Relaxed structures from a DFT study of these cases:
- bis(cyclopentadienyl)ruthenium adsorbed on a full inhibitor layer of bis(dimethylamino)dimethylsilane (bound by SiMe2(NMe2)2 → SiC6H17N2* + ½ H2; 1.9 per nm²) on bare Ru(0001)
- the reaction RuCp2 → C10H9Ru* + H* (by C-H scission; RuCp2 = bis(cyclopentadienyl)ruthenium) at a full inhibitor layer of bis(dimethylamino)dimethylsilane (bound by SiMe2(NMe2)2 → SiC6H17N2* + ½ H2; 1.9 per nm²) on bare Ru(0001)
- the reaction [C6H17N2Si]* + RuCp2 → C5H5* + [C6H17N2Si]Ru(C5H5)* (RuCp2 = bis(cyclopentadienyl)ruthenium) at a full inhibitor layer of bis(dimethylamino)dimethylsilane (bound by SiMe2(NMe2)2 → SiC6H17N2* + ½ H2; 1.9 per nm²) on bare Ru(0001)
- bis(cyclopentadienyl)ruthenium adsorbed on a full inhibitor layer of bis(dimethylamino)dimethylsilane (bound by SiMe2(NMe2)2 → SiC6H17N2* + ½ H2; 1.9 per nm²), less one molecule per cell, on bare Ru(0001)
- the reaction RuCp2 → C10H9Ru* + H* (by C-H scission; RuCp2 = bis(cyclopentadienyl)ruthenium) at a full inhibitor layer of bis(dimethylamino)dimethylsilane (bound by SiMe2(NMe2)2 → SiC6H17N2* + ½ H2; 1.9 per nm²), less one molecule per cell, on bare Ru(0001)
- the reaction [C6H17N2Si]* + RuCp2 → C5H5* + [C6H17N2Si]Ru(C5H5)* (RuCp2 = bis(cyclopentadienyl)ruthenium) at a full inhibitor layer of bis(dimethylamino)dimethylsilane (bound by SiMe2(NMe2)2 → SiC6H17N2* + ½ H2; 1.9 per nm²), less one molecule per cell, on bare Ru(0001)

They can include metastable forms and reference structures, such as a clean host or a free molecule. Learned potentials proposed many of the starting structures, and made any amorphous part.

A slab (C28H61N6Ru101Si3), relaxed in r2SCAN+rVV10 with the first 50 atoms held:
199
Lattice="13.485 0 0 -6.7425 11.6784 0 0 0 30" pbc="T T F"
Ru 0 1.557 6
Ru 2.697 1.557 6
Ru 5.394 1.557 6
Ru 8.091 1.557 6
Ru 10.788 1.557 6
Ru -1.349 3.893 6
Ru 1.348 3.893 6
Ru 4.045 3.893 6
Ru 6.742 3.893 6
Ru 9.439 3.893 6
Ru -2.697 6.229 6
Ru 0 6.229 6
Ru 2.697 6.229 6
Ru 5.394 6.229 6
Ru 8.091 6.229 6
Ru -4.046 8.564 6
Ru -1.349 8.564 6
Ru 1.348 8.564 6
Ru 4.045 8.564 6
Ru 6.742 8.564 6
Ru -5.394 10.9 6
Ru -2.697 10.9 6
Ru 0 10.9 6
Ru 2.697 10.9 6
Ru 5.394 10.9 6
Ru 1.348 0.779 8.126
Ru 4.045 0.779 8.126
Ru 6.742 0.779 8.126
Ru 9.439 0.779 8.126
Ru 12.136 0.779 8.126
Ru 0 3.114 8.126
Ru 2.697 3.114 8.126
Ru 5.394 3.114 8.126
Ru 8.091 3.114 8.126
Ru 10.788 3.114 8.126
Ru -1.349 5.45 8.126
Ru 1.348 5.45 8.126
Ru 4.045 5.45 8.126
Ru 6.742 5.45 8.126
Ru 9.439 5.45 8.126
Ru -2.697 7.786 8.126
Ru 0 7.786 8.126
Ru 2.697 7.786 8.126
Ru 5.394 7.786 8.126
Ru 8.091 7.786 8.126
Ru -4.046 10.121 8.126
Ru -1.349 10.121 8.126
Ru 1.348 10.121 8.126
Ru 4.045 10.121 8.126
Ru 6.742 10.121 8.126
Ru 2.688 1.56 10.24
Ru 5.392 1.557 10.238
Ru 8.09 1.559 10.225
Ru 10.803 1.561 10.241
Ru -0.013 6.226 10.245
Ru 5.399 6.219 10.243
Ru -5.395 10.907 10.241
Ru -0.01 10.892 10.243
Ru 2.691 10.894 10.228
Ru -0.01 1.56 10.273
Ru -1.34 3.881 10.259
Ru 1.345 3.889 10.266
Ru 4.06 3.896 10.256
Ru 6.735 3.901 10.265
Ru 9.446 3.886 10.252
Ru -2.697 6.222 10.252
Ru 2.71 6.248 10.263
Ru 8.08 6.234 10.268
Ru -4.062 8.551 10.256
Ru -1.353 8.563 10.256
Ru 1.364 8.559 10.255
Ru 4.044 8.557 10.254
Ru 6.749 8.554 10.254
Ru -2.697 10.901 10.253
Ru 5.393 10.907 10.257
Ru 6.751 0.741 12.255
Ru 1.362 0.768 12.28
Ru 4.034 0.768 12.273
Ru 9.408 0.773 12.252
Ru 2.709 3.084 12.27
Ru 8.104 3.106 12.258
Ru 10.759 3.145 12.34
Ru 4.015 5.422 12.326
Ru 9.433 5.429 12.277
Ru -1.347 5.454 12.275
Ru 1.336 5.455 12.259
Ru -2.687 7.784 12.316
Ru 0.017 7.801 12.312
Ru 5.383 7.777 12.307
Ru -4.046 10.137 12.314
Ru 4.021 10.095 12.283
Ru 6.726 10.133 12.287
Ru -1.332 10.156 12.279
Ru 1.345 10.157 12.281
Ru 12.117 0.749 12.381
Ru 0.029 3.104 12.4
Ru 5.414 3.052 12.358
Ru 6.74 5.471 12.38
Ru 2.624 7.829 12.415
Ru 8.141 7.812 12.404
H 5.365 9.373 13.339
C -4.24 8.45 14.109
H 0.339 7.862 14.244
C 1.451 7.555 14.297
H 9.684 0.934 14.447
C 3.686 5.041 14.411
H 1.405 6.454 14.381
H 5.142 7.185 14.447
C 10.578 3.394 14.471
N 5.612 2.824 14.614
H 7.72 2.94 14.561
H 2.928 4.261 14.555
C -4.2 9.831 14.649
H 1.327 10.287 14.579
H -5.032 10.52 14.633
H 3.507 10.931 14.591
N 11.79 0.693 14.669
H 4.834 0.888 14.674
H 7.059 1.307 14.663
H 1.436 1.475 14.724
N 0.01 3.047 14.725
N 6.553 5.602 14.654
H -2.752 6.806 14.683
C -2.995 7.861 14.671
H 10.674 4.435 14.802
H 8.429 4.645 14.82
H -0.712 5.049 14.796
H 3.629 2.151 14.916
H 9.63 3.032 14.877
H 3.326 5.938 14.921
H 6.807 7.686 14.921
C 10.409 0.271 14.951
C 6.934 2.336 15.018
C 6.031 6.932 15.05
H 5.803 10.44 15.033
Si 5.244 4.485 15.144
H 1.01 4.843 15.128
C 4.644 1.856 15.157
Si 11.906 2.392 15.186
H -0.237 10.79 15.227
H 0.231 0.047 15.261
C 1.137 2.324 15.346
C 0.026 4.409 15.29
C 7.85 5.401 15.337
H 8.411 6.334 15.307
H 4.018 9.122 15.324
H 1.987 3 15.413
C -2.225 8.859 15.369
C -2.967 10.069 15.355
C 5.936 11.453 15.411
C 0.803 10.558 15.506
H -1.248 8.722 15.81
H -2.665 11.002 15.803
H 1.262 11.482 15.881
H 10.19 0.296 16.029
H 7.059 2.35 16.112
H 5.689 6.93 16.09
Si 1.611 7.956 16.145
H 4.761 1.743 16.246
H 0.909 1.987 16.366
H -0.163 4.389 16.366
H 7.722 5.108 16.387
C 4.067 8.972 16.406
Ru -4.048 8.603 16.473
N 0.9 9.503 16.473
H 5.706 11.47 16.485
H 5.116 8.796 16.671
H -0.376 6.614 16.805
N 3.24 7.845 16.779
H 3.758 9.904 16.909
C 5.199 4.41 17.03
C 11.804 2.382 17.079
C 0.631 6.757 17.204
H 4.301 3.862 17.329
H 1.117 5.785 17.277
H 10.915 1.826 17.388
H -1.817 3.402 17.446
H 6.056 3.917 17.497
H 5.107 5.406 17.467
H 7.08 7.11 17.508
H -0.832 1.949 17.612
H -0.639 10.191 17.749
C 7.942 7.678 17.811
C 0.433 9.933 17.773
H 7.156 9.772 17.923
H 9.529 6.109 18.015
C 7.981 9.086 18.039
C 9.237 7.145 18.09
H 0.975 10.828 18.112
H 0.524 7.135 18.224
C 3.432 7.526 18.185
H 4.499 7.373 18.384
H 2.908 6.611 18.46
C -3.409 8.224 18.502
H 0.572 9.159 18.527
C -4.186 9.425 18.471
H -3.835 10.414 18.723
H -2.368 8.149 18.778
H 3.1 8.333 18.861

A slab (C18H51N6Ru100Si3), relaxed in r2SCAN+rVV10 with the first 50 atoms held:
178
Lattice="13.485 0 0 -6.7425 11.6784 0 0 0 25" pbc="T T F"
Ru 0 1.557 6
Ru 2.697 1.557 6
Ru 5.394 1.557 6
Ru 8.091 1.557 6
Ru 10.788 1.557 6
Ru -1.349 3.893 6
Ru 1.348 3.893 6
Ru 4.045 3.893 6
Ru 6.742 3.893 6
Ru 9.439 3.893 6
Ru -2.697 6.229 6
Ru 0 6.229 6
Ru 2.697 6.229 6
Ru 5.394 6.229 6
Ru 8.091 6.229 6
Ru -4.046 8.564 6
Ru -1.349 8.564 6
Ru 1.348 8.564 6
Ru 4.045 8.564 6
Ru 6.742 8.564 6
Ru -5.394 10.9 6
Ru -2.697 10.9 6
Ru 0 10.9 6
Ru 2.697 10.9 6
Ru 5.394 10.9 6
Ru 1.348 0.779 8.126
Ru 4.045 0.779 8.126
Ru 6.742 0.779 8.126
Ru 9.439 0.779 8.126
Ru 12.136 0.779 8.126
Ru 0 3.114 8.126
Ru 2.697 3.114 8.126
Ru 5.394 3.114 8.126
Ru 8.091 3.114 8.126
Ru 10.788 3.114 8.126
Ru -1.349 5.45 8.126
Ru 1.348 5.45 8.126
Ru 4.045 5.45 8.126
Ru 6.742 5.45 8.126
Ru 9.439 5.45 8.126
Ru -2.697 7.786 8.126
Ru 0 7.786 8.126
Ru 2.697 7.786 8.126
Ru 5.394 7.786 8.126
Ru 8.091 7.786 8.126
Ru -4.046 10.121 8.126
Ru -1.349 10.121 8.126
Ru 1.348 10.121 8.126
Ru 4.045 10.121 8.126
Ru 6.742 10.121 8.126
Ru 2.695 1.556 10.246
Ru 5.391 1.562 10.249
Ru 8.086 1.557 10.236
Ru 10.801 1.56 10.249
Ru -2.695 6.226 10.247
Ru -0.01 6.222 10.243
Ru -1.365 8.57 10.241
Ru 1.359 8.568 10.247
Ru 4.044 8.559 10.241
Ru 6.744 8.567 10.246
Ru -5.394 10.903 10.244
Ru -0.005 10.897 10.25
Ru 2.693 10.891 10.242
Ru 5.392 10.903 10.247
Ru -0.013 1.557 10.27
Ru -1.347 3.882 10.26
Ru 1.345 3.888 10.269
Ru 4.054 3.894 10.274
Ru 6.728 3.899 10.268
Ru 9.443 3.889 10.251
Ru 2.712 6.243 10.27
Ru 5.396 6.218 10.255
Ru 8.088 6.228 10.254
Ru -4.046 8.563 10.253
Ru -2.696 10.903 10.254
Ru 1.384 0.743 12.282
Ru 6.744 0.742 12.273
Ru 4.034 0.754 12.294
Ru 9.403 0.764 12.261
Ru 2.701 3.085 12.28
Ru 8.102 3.106 12.261
Ru 1.35 5.445 12.269
Ru -1.374 5.471 12.286
Ru 9.462 5.475 12.283
Ru -2.71 7.78 12.298
Ru -0.009 7.78 12.293
Ru 5.37 7.817 12.274
Ru 8.122 7.824 12.281
Ru -4.053 10.127 12.307
Ru -1.375 10.133 12.297
Ru 4.029 10.071 12.273
Ru 6.752 10.098 12.282
Ru 1.343 10.164 12.305
Ru 12.116 0.72 12.371
Ru 0.014 3.102 12.384
Ru 5.399 3.08 12.394
Ru 10.756 3.127 12.363
Ru 4.039 5.448 12.371
Ru 6.784 5.482 12.375
Ru 2.612 7.838 12.4
H 0.173 7.445 14.092
C 1.348 7.493 14.164
H 7.782 2.843 14.421
H 1.561 6.43 14.396
H 9.763 0.702 14.525
C 10.62 3.192 14.522
C 3.953 5.395 14.528
N 11.898 0.539 14.622
N 6.879 5.727 14.645
H 5.672 7.488 14.559
H 7.435 7.766 14.6
H 3.65 10.723 14.598
H 6.949 1.324 14.75
N 0.03 3.026 14.668
H 2.096 2.994 14.742
N 5.686 3.009 14.69
H -1.053 9.432 14.742
H 1.393 1.392 14.764
H -0.795 4.988 14.822
H 8.945 6.08 14.818
H 5.882 10.26 14.847
H 4.525 1.249 14.863
H 9.684 2.781 14.907
H 10.677 4.228 14.869
H 3.113 4.782 14.874
H 3.764 6.4 14.913
C 10.541 0.065 14.97
C 6.974 2.39 15.009
H 0.956 4.866 15.043
C 6.62 7.138 14.988
H -6.361 11.493 15.004
C 1.268 2.406 15.148
H 8.481 4.406 15.114
H -0.858 11.142 15.099
Si 12.003 2.234 15.187
Si 5.495 4.725 15.2
C 0.005 4.382 15.256
C 8.183 5.431 15.272
H 3.945 8.672 15.328
C 6.092 11.259 15.25
C 4.671 2.195 15.397
H 3.724 2.721 15.43
C -0.701 10.138 15.506
N 0.701 9.912 15.82
Si 1.203 8.239 15.886
H 10.392 0.056 16.058
H 7.225 2.489 16.077
H 6.587 7.278 16.078
H 1.331 2.406 16.247
H -1.026 7.166 16.151
H -0.114 4.336 16.345
H 5.959 11.236 16.341
H 4.993 1.985 16.425
H 8.149 5.638 16.35
C 3.905 8.583 16.419
H -1.352 10.022 16.39
H 7.817 0.153 16.598
H 4.704 7.907 16.741
C -0.157 7.312 16.8
N 2.626 8.072 16.842
H 4.128 9.57 16.856
C 1.122 10.78 16.904
C 12.049 2.143 17.074
C 5.576 4.713 17.085
H 0.168 6.333 17.153
H 2.147 10.561 17.202
H 11.237 1.509 17.441
H -0.506 1.748 17.49
H -1.601 3.133 17.506
H 6.422 4.161 17.504
H 4.66 4.279 17.492
H 5.633 5.736 17.468
H -0.5 7.882 17.669
H 0.482 10.675 17.799
C 2.593 7.864 18.275
H 3.377 7.156 18.574
H 1.635 7.46 18.594
H 2.77 8.799 18.831

A slab (C18H51N6Ru100Si3), relaxed in r2SCAN+rVV10 with the first 50 atoms held:
178
Lattice="13.485 0 0 -6.7425 11.6784 0 0 0 25" pbc="T T F"
Ru 0 1.557 6
Ru 2.697 1.557 6
Ru 5.394 1.557 6
Ru 8.091 1.557 6
Ru 10.788 1.557 6
Ru -1.349 3.893 6
Ru 1.348 3.893 6
Ru 4.045 3.893 6
Ru 6.742 3.893 6
Ru 9.439 3.893 6
Ru -2.697 6.229 6
Ru 0 6.229 6
Ru 2.697 6.229 6
Ru 5.394 6.229 6
Ru 8.091 6.229 6
Ru -4.046 8.564 6
Ru -1.349 8.564 6
Ru 1.348 8.564 6
Ru 4.045 8.564 6
Ru 6.742 8.564 6
Ru -5.394 10.9 6
Ru -2.697 10.9 6
Ru 0 10.9 6
Ru 2.697 10.9 6
Ru 5.394 10.9 6
Ru 1.348 0.779 8.126
Ru 4.045 0.779 8.126
Ru 6.742 0.779 8.126
Ru 9.439 0.779 8.126
Ru 12.136 0.779 8.126
Ru 0 3.114 8.126
Ru 2.697 3.114 8.126
Ru 5.394 3.114 8.126
Ru 8.091 3.114 8.126
Ru 10.788 3.114 8.126
Ru -1.349 5.45 8.126
Ru 1.348 5.45 8.126
Ru 4.045 5.45 8.126
Ru 6.742 5.45 8.126
Ru 9.439 5.45 8.126
Ru -2.697 7.786 8.126
Ru 0 7.786 8.126
Ru 2.697 7.786 8.126
Ru 5.394 7.786 8.126
Ru 8.091 7.786 8.126
Ru -4.046 10.121 8.126
Ru -1.349 10.121 8.126
Ru 1.348 10.121 8.126
Ru 4.045 10.121 8.126
Ru 6.742 10.121 8.126
Ru 5.396 1.563 10.248
Ru -1.359 3.88 10.226
Ru 1.358 3.893 10.247
Ru 9.436 3.888 10.244
Ru 8.086 6.222 10.249
Ru -1.336 8.561 10.211
Ru -5.398 10.901 10.238
Ru -2.691 10.905 10.246
Ru 2.703 10.904 10.244
Ru -0.009 1.55 10.258
Ru 2.697 1.556 10.25
Ru 8.09 1.562 10.253
Ru 10.793 1.553 10.261
Ru 4.058 3.892 10.255
Ru 6.734 3.895 10.27
Ru -2.699 6.225 10.267
Ru -0.003 6.236 10.27
Ru 2.701 6.227 10.254
Ru 5.397 6.219 10.25
Ru -4.046 8.556 10.252
Ru 1.339 8.558 10.258
Ru 4.044 8.567 10.256
Ru 6.745 8.564 10.252
Ru 0 10.901 10.257
Ru 5.394 10.903 10.251
Ru 4.033 0.747 12.279
Ru 1.385 0.768 12.284
Ru 6.764 0.765 12.291
Ru 9.403 0.782 12.294
Ru 0.008 3.132 12.307
Ru 2.671 3.101 12.273
Ru 8.136 3.089 12.28
Ru -1.359 5.417 12.309
Ru 1.341 5.487 12.292
Ru 4.013 5.47 12.345
Ru 9.44 5.46 12.285
Ru -2.697 7.785 12.327
Ru 2.661 7.802 12.304
Ru 5.391 7.821 12.27
Ru 8.117 7.804 12.285
Ru -4.088 10.138 12.283
Ru -1.348 10.133 12.321
Ru 4.036 10.094 12.294
Ru 6.768 10.084 12.283
Ru 1.39 10.154 12.299
Ru 12.141 0.725 12.393
Ru 5.387 3.078 12.382
Ru 10.815 3.11 12.365
Ru 6.761 5.467 12.377
Ru 0.007 7.791 12.404
C -1.268 8.562 13.951
C -1.413 3.484 14.099
H -1.483 9.717 14.114
H -0.258 3.312 14.15
H -2.315 8.067 14.15
H -1.503 4.501 14.529
C 3.832 5.596 14.488
H 3.079 3.009 14.627
N 6.779 5.577 14.643
N 12.251 0.62 14.697
H 3.832 1.402 14.726
N 5.222 2.995 14.654
H 5.802 7.477 14.737
H -6.199 11.149 14.723
H 0.807 1.222 14.791
H 8.23 4.042 14.798
H 2.889 5.167 14.845
H 8.869 5.681 14.847
H 3.838 6.642 14.804
H 7.572 7.534 14.75
H 5.151 10.223 14.836
H 6.08 1.089 14.874
H 9.249 1.728 14.907
H 2.648 8.694 14.892
H 3.69 11.22 14.898
H 7.235 2.412 14.993
C 0.162 0.409 15.143
C 3.91 2.443 15.068
C 6.699 6.98 15.119
Si 5.276 4.723 15.167
C 8.041 5.041 15.184
H 1.372 10.975 15.15
C 4.728 11.158 15.225
C 6.23 2.105 15.262
H -3.298 9.482 15.337
Si 11.619 2.203 15.362
H 0.213 6.015 15.38
Si -0.598 8.343 15.705
C 9.828 1.976 15.803
H 2.049 7.351 15.88
C 2.175 8.432 15.86
H 0.546 3.639 15.991
N 0.911 9.099 16.046
H -1.4 6.052 16.103
C -0.418 6.533 16.108
C 1.039 10.539 16.109
H 0.222 0.355 16.239
H 3.803 2.454 16.163
H 9.445 2.912 16.215
H 6.7 7.024 16.217
H 8.035 5.029 16.284
H 4.766 11.127 16.326
H 6.128 2.079 16.356
C -3.072 9.596 16.398
H 0.081 10.99 16.372
H 9.66 1.191 16.54
H -3.206 10.661 16.647
H 2.881 8.713 16.657
N -1.736 9.153 16.727
N -1.054 2.57 16.852
C 0.266 3.161 16.93
H 1.776 10.815 16.878
H -3.834 9.033 16.962
C 5.34 4.689 17.052
H 0.011 6.402 17.105
H 1.038 2.414 17.175
H 4.455 4.185 17.447
H 5.318 5.707 17.448
H 6.217 4.19 17.47
H 0.294 3.932 17.71
H 11.057 1.557 18.088
C 12.066 1.965 18.119
C -1.456 9.283 18.143
H 12.754 1.151 18.401
H -0.433 8.974 18.359
H -1.568 10.325 18.475
H -2.139 8.671 18.751
H -1.384 2.709 18.924

A slab (C28H61N6Ru101Si3), relaxed in r2SCAN+rVV10 with the first 50 atoms held:
199
Lattice="13.485 0 0 -6.7425 11.6784 0 0 0 30" pbc="T T F"
Ru 0 1.557 6
Ru 2.697 1.557 6
Ru 5.394 1.557 6
Ru 8.091 1.557 6
Ru 10.788 1.557 6
Ru -1.349 3.893 6
Ru 1.348 3.893 6
Ru 4.045 3.893 6
Ru 6.742 3.893 6
Ru 9.439 3.893 6
Ru -2.697 6.229 6
Ru 0 6.229 6
Ru 2.697 6.229 6
Ru 5.394 6.229 6
Ru 8.091 6.229 6
Ru -4.046 8.564 6
Ru -1.349 8.564 6
Ru 1.348 8.564 6
Ru 4.045 8.564 6
Ru 6.742 8.564 6
Ru -5.394 10.9 6
Ru -2.697 10.9 6
Ru 0 10.9 6
Ru 2.697 10.9 6
Ru 5.394 10.9 6
Ru 1.348 0.779 8.126
Ru 4.045 0.779 8.126
Ru 6.742 0.779 8.126
Ru 9.439 0.779 8.126
Ru 12.136 0.779 8.126
Ru 0 3.114 8.126
Ru 2.697 3.114 8.126
Ru 5.394 3.114 8.126
Ru 8.091 3.114 8.126
Ru 10.788 3.114 8.126
Ru -1.349 5.45 8.126
Ru 1.348 5.45 8.126
Ru 4.045 5.45 8.126
Ru 6.742 5.45 8.126
Ru 9.439 5.45 8.126
Ru -2.697 7.786 8.126
Ru 0 7.786 8.126
Ru 2.697 7.786 8.126
Ru 5.394 7.786 8.126
Ru 8.091 7.786 8.126
Ru -4.046 10.121 8.126
Ru -1.349 10.121 8.126
Ru 1.348 10.121 8.126
Ru 4.045 10.121 8.126
Ru 6.742 10.121 8.126
Ru -0.013 1.563 10.229
Ru 8.091 1.563 10.242
Ru 1.347 3.895 10.245
Ru 2.702 6.226 10.242
Ru -4.045 8.562 10.246
Ru -1.333 8.558 10.209
Ru 1.34 8.552 10.248
Ru 4.04 8.563 10.242
Ru 6.747 8.565 10.244
Ru -5.395 10.908 10.233
Ru 2.695 10.899 10.25
Ru 5.391 10.905 10.24
Ru 2.684 1.548 10.265
Ru 5.394 1.56 10.256
Ru 10.787 1.568 10.261
Ru -1.355 3.892 10.254
Ru 4.059 3.898 10.26
Ru 6.738 3.897 10.278
Ru 9.45 3.888 10.26
Ru -2.699 6.223 10.255
Ru -0.002 6.238 10.261
Ru 5.392 6.214 10.254
Ru 8.087 6.216 10.271
Ru -2.7 10.902 10.256
Ru 0.001 10.901 10.253
Ru 4.071 0.767 12.273
Ru 6.762 0.752 12.288
Ru 9.417 0.758 12.28
Ru 12.119 0.788 12.278
Ru 2.664 3.115 12.269
Ru 8.113 3.104 12.279
Ru 0.021 3.156 12.286
Ru -1.348 5.428 12.296
Ru 3.989 5.449 12.343
Ru 1.321 5.481 12.291
Ru 9.447 5.465 12.295
Ru -2.678 7.777 12.317
Ru 2.673 7.803 12.29
Ru 5.356 7.804 12.275
Ru 8.134 7.764 12.273
Ru -1.329 10.127 12.309
Ru 1.384 10.143 12.296
Ru 4.017 10.095 12.277
Ru 6.713 10.112 12.302
Ru 1.347 0.81 12.399
Ru 5.416 3.078 12.376
Ru 10.813 3.087 12.426
Ru 6.746 5.47 12.382
Ru -0.001 7.78 12.403
Ru -4.074 10.147 12.377
C -1.252 8.554 13.98
H -2.368 8.209 14.12
H -1.348 9.705 14.138
C -5.145 9.714 14.392
C 6.963 10.23 14.421
H 11.081 0.161 14.538
C 1.738 0.372 14.525
C 3.657 5.357 14.477
H 5.261 7.38 14.478
C -4.217 10.807 14.483
C 10.593 2.998 14.624
C -6.394 11.676 14.581
H 12.997 0.702 14.659
H 4.338 1.191 14.711
H 9.573 2.569 14.68
H 0.128 2.715 14.681
H 3.348 2.666 14.748
N 5.429 2.983 14.666
H 2.786 4.747 14.744
N 6.576 5.704 14.683
H 6.993 7.751 14.679
H -4.87 8.721 14.734
H 6.622 1.263 14.84
H 7.527 2.765 14.826
H 10.45 4.079 14.797
H 3.443 6.362 14.857
H 6.158 9.699 14.915
H 2.09 1.262 15.015
H 8.604 6.158 14.955
C 6.192 7.094 14.998
H 1.406 9.543 15.033
H -3.255 10.703 14.971
C 4.266 2.208 15.121
C 6.617 2.3 15.2
H 8.225 4.464 15.198
Si 5.193 4.683 15.181
H 9.509 0.014 15.304
H 0.077 4.311 15.433
C 7.859 5.47 15.373
H -1.522 5.714 15.411
H 2.727 8.456 15.408
C 3.845 11.562 15.473
C 0.286 3.252 15.623
H -0.631 10.868 15.649
Si -0.845 8.051 15.747
H 4.039 10.503 15.663
C 1.78 8.857 15.801
H 1.337 3.151 15.908
H -2.863 6.689 16.001
C -1.794 6.495 16.127
H 6.031 7.239 16.078
N 0.834 7.798 16.063
H 4.23 2.136 16.221
H 6.618 2.295 16.302
Si 11.179 2.472 16.273
H 7.768 5.647 16.454
N 11.057 0.7 16.603
N -0.563 2.699 16.694
N -1.554 9.316 16.735
H 2.009 9.441 16.709
H -5.321 9.863 16.717
C -0.999 10.653 16.656
H 2.289 6.471 16.78
H -1.766 11.404 16.895
Ru -0.244 0.516 17.054
C 5.215 4.661 17.071
H -1.635 6.129 17.142
C 1.318 6.887 17.076
H 0.633 6.051 17.205
H 9.098 3.08 17.421
H 4.344 4.119 17.446
H 10.222 4.431 17.41
H -0.162 10.809 17.359
H 6.105 4.209 17.516
H 5.135 5.68 17.46
C -5.692 10.526 17.481
H 2.653 0.42 17.551
H 9.185 0.451 17.58
C 10.148 3.353 17.57
C 10.256 0.313 17.779
H -0.644 4.493 17.836
C 1.698 0.057 17.898
C -0.302 3.459 17.928
H 3.686 10.935 17.997
H 0.774 3.47 18.12
H 1.452 7.375 18.057
H -2.524 8.06 18.113
C -2.041 9.037 18.072
H 5.887 9.543 18.1
C 6.576 10.369 18.194
H -2.787 9.786 18.367
H 10.401 3.147 18.611
H 10.536 0.898 18.651
H -0.802 2.997 18.776
H -1.243 9.056 18.834
C 0.848 0.66 18.875
C 6.437 11.512 19.063
H 1.041 1.583 19.399
H 12.386 0.005 19.775
